Relaxed structures from a DFT study of the etch step (*N)2(*NH)Si(OH) + HF(g) → (*N)2SiF(OH)···*NH2 (HF adding across the Si-N back bond (to *NH)) on β-Si3N4(0001) with 6.0 NH2 and 6.0 NH per nm²

They can include metastable forms, forms that only their symmetry keeps from distorting, and reference structures, such as a clean host or a free molecule. Many lattices were held, and may come from another functional. Learned potentials proposed many of the starting structures, and made any amorphous part.

A slab (1 F, 45 H, 68 N, 1 O and 45 Si atoms), relaxed in r2SCAN+rVV10 with the first 60 atoms held:
160
Lattice="13.1581 0 0 -6.5791 11.3953 0 0 0 25" pbc="T T F"
H 10.907 0.976 6
H 6.859 1.361 6
H 1.971 1.461 6
H 4.328 4.775 6
H 0.28 5.159 6
H 8.55 5.26 6
H -2.251 8.573 6
H 6.859 8.958 6
H 1.971 9.058 6
H 4.546 1.866 6.36
H -0.657 2.727 6.36
H 9.269 3.005 6.359
H -2.033 5.664 6.36
H 5.922 6.525 6.36
H 2.689 6.803 6.359
H 4.546 9.463 6.36
H -0.657 10.323 6.36
H -3.89 10.602 6.359
N 8.772 0 7.197
Si 10.487 0.212 7.197
Si 7.731 1.379 7.197
Si 1.52 2.207 7.197
N -0.203 2.392 7.197
N 4.609 2.426 7.197
N 8.752 2.779 7.197
N 2.193 3.798 7.197
Si 3.908 4.011 7.197
Si 1.152 5.177 7.197
Si 8.099 6.006 7.197
N -1.97 6.225 7.197
N 6.376 6.191 7.197
N 2.173 6.577 7.197
N -4.386 7.597 7.197
Si -2.672 7.809 7.197
Si 7.731 8.975 7.197
Si 1.52 9.804 7.197
N -0.203 9.989 7.197
N 4.609 10.023 7.197
N -4.406 10.375 7.197
N 4.386 0 8.649
N 10.985 1.02 8.649
N 1.97 1.372 8.649
N 6.783 1.406 8.649
Si 5.059 1.591 8.649
Si -1.152 2.42 8.649
Si 9.251 3.586 8.649
N -2.193 3.799 8.649
N 4.406 4.818 8.649
N 0.203 5.205 8.649
N 8.549 5.171 8.649
Si -1.52 5.389 8.649
Si 5.427 6.218 8.649
Si 2.672 7.384 8.649
N 4.386 7.597 8.649
N -2.173 8.617 8.649
N 1.97 8.969 8.649
N 6.782 9.003 8.649
Si 5.059 9.188 8.649
Si -1.152 10.017 8.649
Si -3.908 11.183 8.649
N 8.772 0.001 10.121
Si 10.491 0.201 10.106
Si 7.739 1.389 10.097
Si 1.51 2.211 10.089
N -0.221 2.379 10.114
N 4.609 2.418 10.087
N 8.768 2.788 10.094
N 2.191 3.801 10.115
Si 3.912 4.004 10.096
Si 1.161 5.19 10.098
Si 8.088 6.006 10.101
N -1.966 6.201 10.099
N 6.364 6.195 10.091
N 2.182 6.591 10.097
N 8.77 7.596 10.126
Si -2.668 7.792 10.1
Si 7.735 8.986 10.104
Si 1.504 9.806 10.1
N -0.221 9.99 10.093
N 4.621 10.015 10.099
N -4.401 10.388 10.094
N 1.981 1.383 11.526
N 6.778 1.418 11.533
Si 5.064 1.59 11.544
N 4.411 4.821 11.539
N 8.55 5.172 11.548
N -2.175 8.597 11.55
N 1.943 8.971 11.55
N 4.383 0 11.647
N 10.974 0.995 11.578
Si -1.153 2.371 11.587
Si 9.252 3.591 11.56
N 0.214 5.198 11.55
Si -1.504 5.374 11.563
Si 5.42 6.222 11.552
Si 2.668 7.407 11.558
N 6.794 9.022 11.56
Si 5.075 9.203 11.573
Si -1.172 10.001 11.551
Si -3.912 11.191 11.555
N -2.173 3.773 11.691
N 4.387 7.611 11.656
N 4.574 2.478 12.918
N 8.713 2.728 12.93
N -2.003 6.25 12.941
N 6.426 6.21 12.932
N 2.153 6.547 12.943
N -0.185 9.985 12.94
N -4.414 10.332 12.948
Si 10.412 0.226 13.04
Si 7.686 1.363 12.999
Si 1.636 2.231 12.982
N -0.118 2.263 13.02
Si 3.911 4.051 13.003
Si 1.141 5.176 13.011
Si 8.123 6.003 13.01
Si -2.678 7.82 13.016
Si 7.724 8.956 13.025
Si 1.509 9.79 13.012
N 4.56 10.079 12.955
N 2.203 3.828 13.115
N 2.132 11.385 13.124
N -4.381 7.592 13.163
H 4.232 1.858 13.649
H 9.459 2.69 13.626
H -2.423 5.62 13.627
H 2.901 6.506 13.636
H 6.098 6.9 13.612
H -3.651 10.275 13.625
H -0.528 10.661 13.624
H -0.439 2.977 13.686
H 4.218 9.438 13.67
H -0.121 1.008 13.979
O 2.26 1.489 14.306
N 6.698 1.289 14.415
N 4.319 4.938 14.423
N 0.148 5.027 14.411
N 8.686 5.177 14.42
N -2.255 8.72 14.429
N 6.718 8.834 14.423
N 2.081 8.991 14.43
H 1.88 0.615 14.47
N 10.641 1.162 14.485
H 6.085 2.066 14.617
H 8.359 4.231 14.567
H 5.295 5.159 14.571
H -0.532 5.75 14.599
H 1.768 8.048 14.609
H -1.275 8.91 14.589
H 6.183 9.666 14.638
F -0.01 0.329 14.715
H 11.497 1.11 15.015
H 9.858 1.024 15.111
H 0.63 4.731 15.249
H 7.24 8.55 15.244
H 7.16 0.956 15.251
H 3.882 4.59 15.268
H 8.634 5.721 15.272
H -2.717 8.413 15.275
H 2.083 9.552 15.272

A slab (1 F, 45 H, 68 N, 1 O and 45 Si atoms), relaxed in r2SCAN+rVV10 with the first 60 atoms held:
160
Lattice="13.1581 0 0 -6.5791 11.3953 0 0 0 25" pbc="T T F"
H 10.907 0.976 6
H 6.859 1.361 6
H 1.971 1.461 6
H 4.328 4.775 6
H 0.28 5.159 6
H 8.55 5.26 6
H -2.251 8.573 6
H 6.859 8.958 6
H 1.971 9.058 6
H 4.546 1.866 6.36
H -0.657 2.727 6.36
H 9.269 3.005 6.359
H -2.033 5.664 6.36
H 5.922 6.525 6.36
H 2.689 6.803 6.359
H 4.546 9.463 6.36
H -0.657 10.323 6.36
H -3.89 10.602 6.359
N 8.772 0 7.197
Si 10.487 0.212 7.197
Si 7.731 1.379 7.197
Si 1.52 2.207 7.197
N -0.203 2.392 7.197
N 4.609 2.426 7.197
N 8.752 2.779 7.197
N 2.193 3.798 7.197
Si 3.908 4.011 7.197
Si 1.152 5.177 7.197
Si 8.099 6.006 7.197
N -1.97 6.225 7.197
N 6.376 6.191 7.197
N 2.173 6.577 7.197
N -4.386 7.597 7.197
Si -2.672 7.809 7.197
Si 7.731 8.975 7.197
Si 1.52 9.804 7.197
N -0.203 9.989 7.197
N 4.609 10.023 7.197
N -4.406 10.375 7.197
N 4.386 0 8.649
N 10.985 1.02 8.649
N 1.97 1.372 8.649
N 6.783 1.406 8.649
Si 5.059 1.591 8.649
Si -1.152 2.42 8.649
Si 9.251 3.586 8.649
N -2.193 3.799 8.649
N 4.406 4.818 8.649
N 0.203 5.205 8.649
N 8.549 5.171 8.649
Si -1.52 5.389 8.649
Si 5.427 6.218 8.649
Si 2.672 7.384 8.649
N 4.386 7.597 8.649
N -2.173 8.617 8.649
N 1.97 8.969 8.649
N 6.782 9.003 8.649
Si 5.059 9.188 8.649
Si -1.152 10.017 8.649
Si -3.908 11.183 8.649
N 8.772 0.003 10.126
Si 10.491 0.196 10.105
Si 7.737 1.39 10.101
Si 1.521 2.216 10.09
N -0.216 2.393 10.111
N 4.613 2.416 10.092
N 8.767 2.79 10.097
N 2.196 3.806 10.111
Si 3.917 4.003 10.098
Si 1.162 5.191 10.096
Si 8.086 6.006 10.101
N -1.963 6.206 10.095
N 6.362 6.189 10.093
N 2.176 6.595 10.1
N 8.774 7.591 10.119
Si -2.668 7.796 10.102
Si 7.735 8.977 10.103
Si 1.503 9.806 10.103
N -0.221 9.99 10.094
N 4.621 10.012 10.099
N -4.405 10.384 10.09
N 1.987 1.39 11.526
N 6.784 1.428 11.547
Si 5.066 1.582 11.55
Si -1.196 2.393 11.535
N 4.416 4.811 11.546
N 0.209 5.182 11.548
N -2.178 8.598 11.55
N 6.795 8.977 11.549
Si -3.912 11.186 11.549
N 10.981 0.998 11.574
Si 9.238 3.598 11.563
N 8.535 5.172 11.554
Si -1.508 5.393 11.56
Si 5.419 6.219 11.555
Si 2.664 7.413 11.562
N 1.95 8.978 11.553
Si 5.083 9.189 11.565
Si -1.171 9.998 11.555
N -2.195 11.393 11.639
N -2.185 3.792 11.68
N 4.382 7.602 11.653
N 4.54 2.458 12.924
N 8.737 2.72 12.937
N 6.418 6.212 12.943
N -2.008 6.263 12.936
N 2.138 6.551 12.946
N -0.171 9.984 12.932
N 4.599 10.085 12.931
N -4.455 10.338 12.909
Si 10.434 0.21 13.049
Si 7.7 1.358 13.013
Si 1.701 2.205 13.008
N -0.131 2.315 13.023
Si 3.908 4.047 13.008
Si 1.141 5.175 13.003
Si 8.118 6.01 13.018
Si -2.688 7.84 13.028
Si 7.715 8.962 13.031
Si 1.522 9.791 13.026
N 2.198 3.826 13.1
N 2.154 11.388 13.14
N 8.769 7.593 13.161
H -0.361 1.474 13.581
H 9.479 2.712 13.635
H -0.397 3.105 13.643
H -2.433 5.633 13.62
H 6.069 6.887 13.625
H 4.273 1.841 13.688
H 2.871 6.538 13.656
H 4.503 9.487 13.746
H -0.55 10.596 13.653
H -3.956 10.599 13.752
O 2.127 1.413 14.335
N 6.716 1.303 14.428
N 4.314 4.921 14.432
N 0.126 4.972 14.384
N 8.685 5.177 14.421
N -2.242 8.699 14.443
N 2.063 8.997 14.448
N 10.827 1.095 14.472
N 6.743 8.933 14.455
H 6.123 2.091 14.645
H 8.344 4.241 14.586
H 5.288 5.143 14.586
H -0.57 5.678 14.577
H 1.728 8.074 14.677
H -1.268 8.842 14.662
H 1.329 0.866 14.751
H 6.495 9.878 14.771
H 11.711 0.853 14.944
F 0.135 0.322 15.099
H 10.074 1.097 15.147
H 0.597 4.665 15.226
H 7.222 8.467 15.217
H 7.167 0.942 15.258
H 3.872 4.574 15.274
H 8.679 5.728 15.27
H -2.805 8.545 15.267
H 2.217 9.569 15.265

A slab (1 F, 45 H, 68 N, 1 O and 45 Si atoms), relaxed in r2SCAN+rVV10 with the first 60 atoms held:
160
Lattice="13.1581 0 0 -6.5791 11.3953 0 0 0 25" pbc="T T F"
H 10.907 0.976 6
H 6.859 1.361 6
H 1.971 1.461 6
H 4.328 4.775 6
H 0.28 5.159 6
H 8.55 5.26 6
H -2.251 8.573 6
H 6.859 8.958 6
H 1.971 9.058 6
H 4.546 1.866 6.36
H -0.657 2.727 6.36
H 9.269 3.005 6.359
H -2.033 5.664 6.36
H 5.922 6.525 6.36
H 2.689 6.803 6.359
H 4.546 9.463 6.36
H -0.657 10.323 6.36
H -3.89 10.602 6.359
N 8.772 0 7.197
Si 10.487 0.212 7.197
Si 7.731 1.379 7.197
Si 1.52 2.207 7.197
N -0.203 2.392 7.197
N 4.609 2.426 7.197
N 8.752 2.779 7.197
N 2.193 3.798 7.197
Si 3.908 4.011 7.197
Si 1.152 5.177 7.197
Si 8.099 6.006 7.197
N -1.97 6.225 7.197
N 6.376 6.191 7.197
N 2.173 6.577 7.197
N -4.386 7.597 7.197
Si -2.672 7.809 7.197
Si 7.731 8.975 7.197
Si 1.52 9.804 7.197
N -0.203 9.989 7.197
N 4.609 10.023 7.197
N -4.406 10.375 7.197
N 4.386 0 8.649
N 10.985 1.02 8.649
N 1.97 1.372 8.649
N 6.783 1.406 8.649
Si 5.059 1.591 8.649
Si -1.152 2.42 8.649
Si 9.251 3.586 8.649
N -2.193 3.799 8.649
N 4.406 4.818 8.649
N 0.203 5.205 8.649
N 8.549 5.171 8.649
Si -1.52 5.389 8.649
Si 5.427 6.218 8.649
Si 2.672 7.384 8.649
N 4.386 7.597 8.649
N -2.173 8.617 8.649
N 1.97 8.969 8.649
N 6.782 9.003 8.649
Si 5.059 9.188 8.649
Si -1.152 10.017 8.649
Si -3.908 11.183 8.649
N 8.772 0.001 10.129
Si 10.493 0.2 10.103
Si 7.74 1.392 10.102
Si 1.504 2.212 10.088
N -0.22 2.392 10.093
N 4.617 2.413 10.096
N 8.758 2.796 10.096
N 2.193 3.799 10.128
Si 3.914 4 10.103
Si 1.158 5.191 10.105
Si 8.083 6.006 10.102
N -1.959 6.213 10.096
N 6.358 6.19 10.097
N 2.182 6.591 10.095
N 8.771 7.597 10.13
Si -2.665 7.796 10.1
Si 7.737 8.985 10.102
Si 1.509 9.805 10.102
N -0.217 9.988 10.092
N 4.619 10.01 10.095
N -4.393 10.383 10.095
N 1.955 1.37 11.532
Si -3.9 11.198 11.544
N 4.392 -0.001 11.646
N 10.987 1.004 11.556
N 6.797 1.42 11.556
Si 5.08 1.588 11.555
Si -1.169 2.409 11.553
Si 9.244 3.608 11.558
N -2.194 3.801 11.647
N 4.409 4.798 11.561
N 0.219 5.215 11.558
N 8.532 5.182 11.558
Si -1.498 5.386 11.559
Si 5.413 6.206 11.561
Si 2.665 7.399 11.559
N -2.173 8.607 11.553
N 1.955 8.974 11.555
N 6.799 9.035 11.561
Si 5.073 9.188 11.56
Si -1.155 10.004 11.553
N 4.386 7.599 11.651
N -0.157 2.409 12.927
N 4.555 2.451 12.934
N 8.749 2.733 12.94
N 6.423 6.226 12.939
N -2.01 6.257 12.938
N 2.163 6.52 12.936
N -0.152 10.018 12.935
N 4.566 10.057 12.94
Si 10.483 0.237 13.03
Si 7.727 1.365 13.019
Si 1.53 2.224 12.967
Si 3.893 4.026 13.028
Si 1.135 5.158 13.038
Si 8.118 6.022 13.019
Si -2.676 7.823 13.015
Si 7.72 8.975 13.027
Si 1.544 9.808 13.02
N -4.392 10.359 12.976
N 8.775 0.004 13.18
N 2.189 3.787 13.177
N -4.384 7.617 13.174
H 9.512 2.679 13.618
H -0.508 3.053 13.636
H -2.416 5.626 13.63
H 2.903 6.499 13.638
H 6.076 6.894 13.628
H 4.154 9.424 13.628
H -3.57 10.18 13.568
H -0.492 10.698 13.616
H 4.237 1.82 13.665
H 1.904 0.352 14.039
O 1.982 1.315 14.29
N 10.897 1.141 14.435
N 6.723 1.296 14.427
N 4.325 4.917 14.434
N 0.172 5.079 14.445
N 8.688 5.197 14.424
N -2.25 8.752 14.409
N 6.723 8.91 14.431
N 2.102 8.975 14.424
H 6.107 2.079 14.599
H 8.39 4.24 14.555
H 5.299 5.13 14.594
H 1.774 8.031 14.579
H -1.271 8.956 14.552
H 6.056 9.659 14.563
H 11.855 1.368 14.663
H -0.527 5.767 14.668
H 0.453 4.503 15.226
H 10.384 0.888 15.269
H 7.215 1.032 15.271
H 3.849 4.64 15.283
H 8.623 5.727 15.283
H -2.697 8.455 15.267
H 7.224 8.715 15.289
H 2.087 9.517 15.277
H 1.081 1.799 15.441
F 0.438 2.217 16.037

A slab (1 F, 45 H, 68 N, 1 O and 45 Si atoms), relaxed in r2SCAN+rVV10 with the first 60 atoms held:
160
Lattice="13.1581 0 0 -6.5791 11.3953 0 0 0 25" pbc="T T F"
H 10.907 0.976 6
H 6.859 1.361 6
H 1.971 1.461 6
H 4.328 4.775 6
H 0.28 5.159 6
H 8.55 5.26 6
H -2.251 8.573 6
H 6.859 8.958 6
H 1.971 9.058 6
H 4.546 1.866 6.36
H -0.657 2.727 6.36
H 9.269 3.005 6.359
H -2.033 5.664 6.36
H 5.922 6.525 6.36
H 2.689 6.803 6.359
H 4.546 9.463 6.36
H -0.657 10.323 6.36
H -3.89 10.602 6.359
N 8.772 0 7.197
Si 10.487 0.212 7.197
Si 7.731 1.379 7.197
Si 1.52 2.207 7.197
N -0.203 2.392 7.197
N 4.609 2.426 7.197
N 8.752 2.779 7.197
N 2.193 3.798 7.197
Si 3.908 4.011 7.197
Si 1.152 5.177 7.197
Si 8.099 6.006 7.197
N -1.97 6.225 7.197
N 6.376 6.191 7.197
N 2.173 6.577 7.197
N -4.386 7.597 7.197
Si -2.672 7.809 7.197
Si 7.731 8.975 7.197
Si 1.52 9.804 7.197
N -0.203 9.989 7.197
N 4.609 10.023 7.197
N -4.406 10.375 7.197
N 4.386 0 8.649
N 10.985 1.02 8.649
N 1.97 1.372 8.649
N 6.783 1.406 8.649
Si 5.059 1.591 8.649
Si -1.152 2.42 8.649
Si 9.251 3.586 8.649
N -2.193 3.799 8.649
N 4.406 4.818 8.649
N 0.203 5.205 8.649
N 8.549 5.171 8.649
Si -1.52 5.389 8.649
Si 5.427 6.218 8.649
Si 2.672 7.384 8.649
N 4.386 7.597 8.649
N -2.173 8.617 8.649
N 1.97 8.969 8.649
N 6.782 9.003 8.649
Si 5.059 9.188 8.649
Si -1.152 10.017 8.649
Si -3.908 11.183 8.649
Si 10.495 0.199 10.099
Si 7.736 1.385 10.102
Si 1.51 2.211 10.099
N -0.218 2.395 10.093
N 4.619 2.411 10.098
N 8.76 2.787 10.095
N 2.195 3.801 10.118
Si 3.915 3.998 10.101
Si 1.162 5.19 10.098
Si 8.085 6.01 10.098
N -1.963 6.212 10.092
N 6.36 6.187 10.094
N 2.182 6.593 10.096
N -4.384 7.596 10.122
Si -2.665 7.798 10.101
Si 7.739 8.985 10.101
Si 1.505 9.803 10.103
N -0.22 9.99 10.095
N 4.622 10.011 10.099
N -4.402 10.39 10.096
N 2.196 11.394 10.134
Si 9.245 3.606 11.545
N 0.215 5.218 11.548
N 8.537 5.178 11.548
N 10.991 1.01 11.555
N 1.95 1.384 11.552
N 6.793 1.406 11.557
Si 5.069 1.578 11.559
Si -1.16 2.418 11.55
N 4.414 4.795 11.556
Si -1.502 5.394 11.553
Si 5.417 6.202 11.557
Si 2.67 7.402 11.558
N -2.169 8.598 11.553
N 1.957 8.976 11.557
N 6.799 8.992 11.551
Si 5.086 9.18 11.559
Si -1.168 10.004 11.557
Si -3.928 11.198 11.565
N -2.194 3.804 11.651
N 4.389 7.595 11.652
N -2.203 11.391 11.653
N 4.556 2.444 12.943
N 8.728 2.729 12.919
N 6.421 6.202 12.941
N -2.005 6.26 12.936
N 2.169 6.53 12.94
N -0.154 10.008 12.933
N 4.591 10.064 12.937
N -4.451 10.331 12.936
Si 10.472 0.214 12.997
Si 7.717 1.355 13.022
Si 1.527 2.21 13.017
N -0.173 2.441 12.952
Si 3.89 4.021 13.017
Si 1.15 5.163 13.006
Si 8.117 6.006 13.009
Si -2.681 7.831 13.022
Si 7.717 8.948 13.027
Si 1.538 9.795 13.026
N 2.189 3.796 13.138
N -4.38 7.586 13.164
N 2.195 11.392 13.189
H -0.423 3.234 13.554
H -2.393 5.624 13.631
H 2.924 6.481 13.626
H 6.087 6.892 13.617
H -0.52 10.645 13.64
H 4.201 1.813 13.658
H 9.322 2.925 13.714
H 4.282 9.436 13.677
H -3.803 10.434 13.712
H 11.516 1.9 14.29
N 6.745 1.31 14.442
O 2.008 1.431 14.372
N 4.312 4.918 14.429
N 0.144 5.059 14.41
N 8.655 5.164 14.434
N -2.24 8.715 14.433
N 6.733 8.817 14.438
N 2.093 8.976 14.434
N 11.01 1.037 14.473
H 6.08 2.05 14.616
H 5.284 5.152 14.57
H -0.495 5.82 14.592
H 1.792 8.025 14.592
H -1.261 8.883 14.614
H 1.367 0.794 14.733
H 8.153 4.316 14.662
H 6.295 9.674 14.76
H 12.149 0.423 15.147
H 10.254 1.207 15.127
H 0.625 4.76 15.249
H 8.689 5.767 15.248
H 7.259 8.43 15.214
H 7.175 0.968 15.288
H 3.876 4.588 15.28
H -2.744 8.477 15.276
H 2.104 9.517 15.288
F 13.01 0.085 15.602

A slab (1 F, 45 H, 68 N, 1 O and 45 Si atoms), relaxed in r2SCAN+rVV10 with the first 60 atoms held:
160
Lattice="13.1581 0 0 -6.5791 11.3953 0 0 0 25" pbc="T T F"
H 10.907 0.976 6
H 6.859 1.361 6
H 1.971 1.461 6
H 4.328 4.775 6
H 0.28 5.159 6
H 8.55 5.26 6
H -2.251 8.573 6
H 6.859 8.958 6
H 1.971 9.058 6
H 4.546 1.866 6.36
H -0.657 2.727 6.36
H 9.269 3.005 6.359
H -2.033 5.664 6.36
H 5.922 6.525 6.36
H 2.689 6.803 6.359
H 4.546 9.463 6.36
H -0.657 10.323 6.36
H -3.89 10.602 6.359
N 8.772 0 7.197
Si 10.487 0.212 7.197
Si 7.731 1.379 7.197
Si 1.52 2.207 7.197
N -0.203 2.392 7.197
N 4.609 2.426 7.197
N 8.752 2.779 7.197
N 2.193 3.798 7.197
Si 3.908 4.011 7.197
Si 1.152 5.177 7.197
Si 8.099 6.006 7.197
N -1.97 6.225 7.197
N 6.376 6.191 7.197
N 2.173 6.577 7.197
N -4.386 7.597 7.197
Si -2.672 7.809 7.197
Si 7.731 8.975 7.197
Si 1.52 9.804 7.197
N -0.203 9.989 7.197
N 4.609 10.023 7.197
N -4.406 10.375 7.197
N 4.386 0 8.649
N 10.985 1.02 8.649
N 1.97 1.372 8.649
N 6.783 1.406 8.649
Si 5.059 1.591 8.649
Si -1.152 2.42 8.649
Si 9.251 3.586 8.649
N -2.193 3.799 8.649
N 4.406 4.818 8.649
N 0.203 5.205 8.649
N 8.549 5.171 8.649
Si -1.52 5.389 8.649
Si 5.427 6.218 8.649
Si 2.672 7.384 8.649
N 4.386 7.597 8.649
N -2.173 8.617 8.649
N 1.97 8.969 8.649
N 6.782 9.003 8.649
Si 5.059 9.188 8.649
Si -1.152 10.017 8.649
Si -3.908 11.183 8.649
N 8.772 0.001 10.129
Si 10.493 0.2 10.103
Si 7.74 1.391 10.102
Si 1.504 2.212 10.089
N -0.22 2.392 10.093
N 4.617 2.413 10.096
N 8.758 2.796 10.096
N 2.193 3.799 10.128
Si 3.914 4 10.103
Si 1.158 5.191 10.104
Si 8.083 6.006 10.102
N -1.959 6.213 10.096
N 6.358 6.19 10.096
N 2.182 6.591 10.095
N 8.771 7.597 10.131
Si -2.666 7.796 10.1
Si 7.737 8.985 10.102
Si 1.509 9.804 10.102
N -0.217 9.988 10.092
N 4.619 10.01 10.095
N -4.393 10.383 10.095
N 1.954 1.37 11.532
Si -3.902 11.198 11.546
N 4.391 -0.001 11.647
N 10.988 1.003 11.556
N 6.797 1.419 11.556
Si 5.079 1.588 11.555
Si -1.169 2.409 11.553
Si 9.244 3.607 11.558
N -2.194 3.801 11.647
N 4.409 4.798 11.561
N 0.219 5.216 11.557
N 8.532 5.182 11.558
Si -1.498 5.386 11.558
Si 5.414 6.206 11.56
Si 2.665 7.398 11.559
N 4.386 7.598 11.65
N -2.174 8.607 11.553
N 1.955 8.974 11.555
N 6.798 9.035 11.561
Si 5.073 9.188 11.56
Si -1.156 10.004 11.553
N -0.158 2.411 12.93
N 4.555 2.451 12.934
N 8.75 2.732 12.94
N 6.423 6.225 12.938
N -2.01 6.257 12.936
N 2.165 6.52 12.937
N -0.153 10.017 12.935
N 4.565 10.056 12.94
Si 10.482 0.235 13.028
Si 7.727 1.365 13.019
Si 1.53 2.225 12.968
Si 3.893 4.025 13.027
Si 1.135 5.159 13.036
Si 8.118 6.021 13.019
Si -2.676 7.822 13.015
Si 7.719 8.973 13.027
Si 1.543 9.807 13.02
N -4.395 10.358 12.977
N 8.774 0.003 13.18
N 2.189 3.788 13.175
N -4.384 7.616 13.174
H 9.513 2.679 13.618
H -0.502 3.069 13.63
H -2.406 5.625 13.633
H 2.907 6.493 13.637
H 6.076 6.893 13.627
H 4.15 9.423 13.626
H -3.574 10.182 13.571
H -0.492 10.699 13.616
H 4.239 1.82 13.665
H 1.901 0.358 14.053
O 1.987 1.321 14.292
N 10.901 1.141 14.432
N 6.724 1.297 14.427
N 4.324 4.917 14.434
N 0.165 5.072 14.439
N 8.685 5.195 14.425
N -2.25 8.748 14.41
N 6.72 8.903 14.43
N 2.102 8.976 14.425
H 11.863 1.37 14.642
H 6.106 2.079 14.596
H 8.386 4.238 14.554
H 5.299 5.127 14.592
H 1.78 8.03 14.578
H -1.27 8.954 14.552
H 6.054 9.652 14.564
H -0.514 5.779 14.669
H 0.474 4.522 15.229
H 10.405 0.876 15.273
H 7.22 1.042 15.271
H 3.852 4.632 15.283
H 8.619 5.724 15.285
H -2.693 8.446 15.268
H 7.222 8.703 15.286
H 2.076 9.519 15.278
H 1.148 1.854 15.482
F 0.555 2.3 16.106

A slab (1 F, 45 H, 68 N, 1 O and 45 Si atoms), relaxed in r2SCAN+rVV10 with the first 60 atoms held:
160
Lattice="13.1581 0 0 -6.5791 11.3953 0 0 0 25" pbc="T T F"
H 10.907 0.976 6
H 6.859 1.361 6
H 1.971 1.461 6
H 4.328 4.775 6
H 0.28 5.159 6
H 8.55 5.26 6
H -2.251 8.573 6
H 6.859 8.958 6
H 1.971 9.058 6
H 4.546 1.866 6.36
H -0.657 2.727 6.36
H 9.269 3.005 6.359
H -2.033 5.664 6.36
H 5.922 6.525 6.36
H 2.689 6.803 6.359
H 4.546 9.463 6.36
H -0.657 10.323 6.36
H -3.89 10.602 6.359
N 8.772 0 7.197
Si 10.487 0.212 7.197
Si 7.731 1.379 7.197
Si 1.52 2.207 7.197
N -0.203 2.392 7.197
N 4.609 2.426 7.197
N 8.752 2.779 7.197
N 2.193 3.798 7.197
Si 3.908 4.011 7.197
Si 1.152 5.177 7.197
Si 8.099 6.006 7.197
N -1.97 6.225 7.197
N 6.376 6.191 7.197
N 2.173 6.577 7.197
N -4.386 7.597 7.197
Si -2.672 7.809 7.197
Si 7.731 8.975 7.197
Si 1.52 9.804 7.197
N -0.203 9.989 7.197
N 4.609 10.023 7.197
N -4.406 10.375 7.197
N 4.386 0 8.649
N 10.985 1.02 8.649
N 1.97 1.372 8.649
N 6.783 1.406 8.649
Si 5.059 1.591 8.649
Si -1.152 2.42 8.649
Si 9.251 3.586 8.649
N -2.193 3.799 8.649
N 4.406 4.818 8.649
N 0.203 5.205 8.649
N 8.549 5.171 8.649
Si -1.52 5.389 8.649
Si 5.427 6.218 8.649
Si 2.672 7.384 8.649
N 4.386 7.597 8.649
N -2.173 8.617 8.649
N 1.97 8.969 8.649
N 6.782 9.003 8.649
Si 5.059 9.188 8.649
Si -1.152 10.017 8.649
Si -3.908 11.183 8.649
Si 10.505 0.194 10.107
Si 7.739 1.381 10.098
Si 1.516 2.194 10.133
N -0.221 2.407 10.106
N 4.62 2.414 10.09
N 8.755 2.787 10.09
N 2.19 3.788 10.117
Si 3.909 3.996 10.099
Si 1.16 5.178 10.095
Si 8.073 6.01 10.101
N -1.968 6.22 10.081
N 6.349 6.18 10.102
N 2.176 6.586 10.09
N 8.769 7.596 10.133
Si -2.67 7.803 10.098
Si 7.741 8.992 10.104
Si 1.51 9.799 10.104
N -0.212 9.989 10.09
N 4.63 10.008 10.101
N -4.388 10.381 10.087
N 2.205 11.392 10.14
Si -1.222 2.451 11.505
Si 9.212 3.615 11.542
N 0.202 5.199 11.542
Si -1.513 5.406 11.535
Si -1.162 10.003 11.549
N 4.396 0.002 11.623
N 11.013 1.001 11.58
N 1.905 1.341 11.59
N 6.804 1.415 11.552
Si 5.081 1.588 11.55
N 10.925 3.828 11.602
N 4.376 4.788 11.563
N 8.502 5.178 11.558
Si 5.398 6.179 11.567
Si 2.672 7.388 11.551
N 4.39 7.588 11.641
N -2.149 8.584 11.553
N 1.951 8.962 11.557
N 6.811 9.025 11.566
Si 5.091 9.169 11.559
Si -3.904 11.188 11.555
N 4.583 2.446 12.93
N 8.754 2.718 12.923
N -2.027 6.24 12.927
N 2.189 6.488 12.921
N -0.157 10.019 12.933
N 4.552 10.021 12.934
N -4.281 10.241 12.912
Si 10.475 0.187 13.027
Si 7.721 1.357 13.018
N -0.304 2.626 13.03
Si 3.806 3.965 13.003
Si 1.17 5.124 12.989
Si 8.092 6.002 13.027
N 6.398 6.204 12.955
Si -2.685 7.815 13.014
Si 7.753 8.967 13.027
Si 1.534 9.796 13.018
N 2.1 3.691 13.119
Si 1.437 1.982 13.174
N 8.772 7.575 13.194
N 2.192 11.392 13.181
H -0.417 3.583 13.405
H 4.155 1.82 13.612
H -2.44 5.601 13.607
H 2.945 6.424 13.607
H 6.062 6.894 13.629
H 4.137 9.384 13.615
H -3.517 10.183 13.583
H -0.499 10.696 13.615
F 0.494 0.574 13.665
H -0.896 2.084 13.691
H 9.423 2.844 13.674
N 6.734 1.303 14.427
N 4.222 4.885 14.414
N 0.136 5.102 14.382
N 8.646 5.147 14.434
N -2.212 8.692 14.428
N 6.737 8.905 14.423
N 2.095 8.956 14.415
N 11.02 1.001 14.468
O 2.428 1.608 14.492
H 5.205 5.098 14.533
H -0.491 5.881 14.529
H 1.81 7.993 14.534
H -1.226 8.887 14.541
H 6.112 9.693 14.534
H 6.032 2.018 14.559
H 8.202 4.256 14.614
H 2.222 0.707 14.766
H 11.871 0.622 14.869
H 10.324 1.15 15.185
H 0.583 4.794 15.236
H 7.178 1.023 15.29
H 3.829 4.5 15.265
H 8.617 5.723 15.267
H -2.626 8.356 15.288
H 7.246 8.729 15.28
H 2.059 9.473 15.283
